Relaxed structures from a DFT study of these cases:
- In in place of one Rh atom in the top plane of the Rh(110) surface
- In in place of one Rh atom 1.2 Å below the Rh(110) surface
- In in place of one Rh atom 4.0 Å below the Rh(110) surface
- In in place of one Rh atom 5.2 Å below the Rh(110) surface

They can include metastable forms, forms that only their symmetry keeps from distorting, and reference structures, such as a clean host or a free molecule. Many lattices were held, and may come from another functional. Learned potentials proposed many of the starting structures, and made any amorphous part.

A slab (1 In and 47 Rh atoms), relaxed in rev-vdW-DF2 with the first 12 atoms held:
48
Lattice="8.0755 0 0 -2.6918 7.6136 0 0 0 22.9" pbc="T T F"
Rh 5.832 0.634 5.5
Rh 1.346 1.903 5.5
Rh 4.935 3.172 5.5
Rh 0.449 4.441 5.5
Rh 4.038 5.71 5.5
Rh -0.449 6.979 5.5
Rh 0 0 6.846
Rh 3.589 1.269 6.846
Rh -0.897 2.538 6.846
Rh 2.692 3.807 6.846
Rh -1.794 5.076 6.846
Rh 1.794 6.345 6.846
Rh 5.83 0.633 8.136
Rh 1.348 1.905 8.136
Rh 4.933 3.17 8.134
Rh 0.453 4.441 8.136
Rh 4.033 5.71 8.136
Rh -0.447 6.982 8.134
Rh 3.589 1.269 9.529
Rh 7.175 2.54 9.536
Rh 2.695 3.81 9.537
Rh -1.794 5.076 9.517
Rh 1.791 6.342 9.537
Rh -2.688 7.612 9.536
Rh 5.835 0.634 10.812
Rh 1.344 1.904 10.812
Rh 4.929 3.171 10.824
Rh 0.443 4.439 10.816
Rh 4.043 5.712 10.816
Rh -0.442 6.981 10.824
Rh 3.589 1.269 12.165
Rh -0.899 2.544 12.188
Rh 2.7 3.808 12.172
Rh -1.794 5.076 12.17
Rh 1.787 6.343 12.172
Rh -2.69 7.608 12.188
Rh 0.444 4.445 13.543
Rh 4.043 5.707 13.544
Rh 5.823 0.634 13.56
Rh 1.355 1.904 13.56
Rh 4.935 3.175 13.555
Rh -0.448 6.977 13.555
Rh 8.062 0.033 14.789
Rh 3.589 1.269 14.776
Rh -0.884 2.506 14.789
Rh 2.687 3.804 14.763
Rh 1.799 6.347 14.764
In -1.792 5.077 15.152

A slab (1 In and 47 Rh atoms), relaxed in rev-vdW-DF2 with the first 12 atoms held:
48
Lattice="8.0755 0 0 -2.6918 7.6136 0 0 0 22.9" pbc="T T F"
Rh 5.832 0.634 5.5
Rh 1.346 1.903 5.5
Rh 4.935 3.172 5.5
Rh 0.449 4.441 5.5
Rh 4.038 5.71 5.5
Rh -0.449 6.979 5.5
Rh 0 0 6.846
Rh 3.589 1.269 6.846
Rh -0.897 2.538 6.846
Rh 2.692 3.807 6.846
Rh -1.794 5.076 6.846
Rh 1.794 6.345 6.846
Rh 5.83 0.635 8.141
Rh 1.347 1.904 8.135
Rh 4.935 3.172 8.125
Rh 0.447 4.441 8.135
Rh 4.04 5.709 8.141
Rh -0.449 6.979 8.132
Rh 8.072 -0.001 9.531
Rh 3.586 1.27 9.541
Rh 7.172 2.536 9.536
Rh 2.698 3.809 9.536
Rh -1.792 5.075 9.541
Rh 1.798 6.345 9.531
Rh 5.83 0.639 10.828
Rh 1.348 1.902 10.801
Rh 4.935 3.172 10.824
Rh 0.447 4.443 10.801
Rh 4.04 5.706 10.828
Rh -0.449 6.979 10.801
Rh 3.588 1.259 12.184
Rh -0.884 2.529 12.182
Rh 2.679 3.815 12.182
Rh -1.794 5.086 12.184
Rh 1.803 6.348 12.175
Rh 5.375 7.611 12.175
Rh 1.369 1.902 13.509
Rh 0.426 4.443 13.509
Rh -0.449 6.979 13.501
Rh 5.846 0.605 13.612
Rh 4.025 5.74 13.612
In 4.935 3.172 13.793
Rh 0.028 0.007 14.766
Rh 3.476 1.186 14.838
Rh -0.746 2.549 14.835
Rh 2.54 3.796 14.835
Rh -1.682 5.159 14.839
Rh 1.767 6.337 14.766

A slab (1 In and 47 Rh atoms), relaxed in rev-vdW-DF2 with the first 12 atoms held:
48
Lattice="8.0755 0 0 -2.6918 7.6136 0 0 0 22.9" pbc="T T F"
Rh 5.832 0.634 5.5
Rh 1.346 1.903 5.5
Rh 4.935 3.172 5.5
Rh 0.449 4.441 5.5
Rh 4.038 5.71 5.5
Rh -0.449 6.979 5.5
Rh 0 0 6.846
Rh 3.589 1.269 6.846
Rh -0.897 2.538 6.846
Rh 2.692 3.807 6.846
Rh -1.794 5.076 6.846
Rh 1.794 6.345 6.846
Rh 1.36 1.903 8.135
Rh 4.935 3.172 8.095
Rh 0.435 4.442 8.135
Rh -0.449 6.979 8.132
Rh 5.834 0.635 8.151
Rh 4.036 5.71 8.151
Rh 0.004 0.002 9.548
Rh 3.576 1.246 9.527
Rh -0.868 2.531 9.528
Rh 2.662 3.814 9.528
Rh -1.781 5.099 9.527
Rh 1.791 6.343 9.548
Rh 5.842 0.607 10.832
Rh 1.358 1.902 10.83
Rh 0.437 4.443 10.83
Rh 4.028 5.738 10.832
Rh -0.449 6.979 10.835
In 4.935 3.172 10.902
Rh 0.006 0.004 12.202
Rh 3.557 1.23 12.238
Rh -0.84 2.531 12.236
Rh 2.634 3.814 12.237
Rh -1.763 5.114 12.238
Rh 1.789 6.341 12.202
Rh 5.83 0.641 13.575
Rh 1.364 1.898 13.623
Rh 0.43 4.447 13.623
Rh 4.04 5.704 13.575
Rh -0.449 6.979 13.637
Rh 4.935 3.172 13.681
Rh 3.588 1.257 14.824
Rh 7.183 2.521 14.818
Rh 2.687 3.824 14.818
Rh -1.793 5.088 14.824
Rh 1.812 6.348 14.797
Rh 5.366 7.61 14.797

A slab (1 In and 47 Rh atoms), relaxed in rev-vdW-DF2 with the first 12 atoms held:
48
Lattice="8.0755 0 0 -2.6918 7.6136 0 0 0 22.9" pbc="T T F"
Rh 5.832 0.634 5.5
Rh 1.346 1.903 5.5
Rh 4.935 3.172 5.5
Rh 0.449 4.441 5.5
Rh 4.038 5.71 5.5
Rh -0.449 6.979 5.5
Rh 0 0 6.846
Rh 3.589 1.269 6.846
Rh -0.897 2.538 6.846
Rh 2.692 3.807 6.846
Rh -1.794 5.076 6.846
Rh 1.794 6.345 6.846
Rh 1.324 1.87 8.129
Rh 4.978 3.162 8.13
Rh 0.406 4.452 8.13
Rh 4.06 5.744 8.129
Rh 5.835 0.637 8.152
Rh -0.452 6.977 8.152
In 2.692 3.807 9.539
Rh 0 0 9.56
Rh 3.598 1.241 9.558
Rh -0.886 2.537 9.566
Rh 6.27 5.077 9.566
Rh 1.786 6.373 9.558
Rh 5.836 0.638 10.843
Rh -0.452 6.976 10.843
Rh 1.332 1.878 10.872
Rh 4.967 3.163 10.876
Rh 0.417 4.451 10.876
Rh 4.051 5.736 10.872
Rh 0 0 12.235
Rh 3.591 1.271 12.209
Rh -0.881 2.538 12.229
Rh 6.265 5.075 12.229
Rh 1.792 6.343 12.209
Rh 2.692 3.807 12.299
Rh 5.832 0.635 13.608
Rh 1.339 1.899 13.594
Rh 4.936 3.171 13.623
Rh 0.448 4.443 13.623
Rh 4.044 5.715 13.594
Rh -0.449 6.979 13.607
Rh 0 0 14.824
Rh 3.588 1.266 14.805
Rh 7.177 2.539 14.815
Rh -1.793 5.075 14.815
Rh 1.795 6.348 14.805
Rh 2.692 3.807 14.857
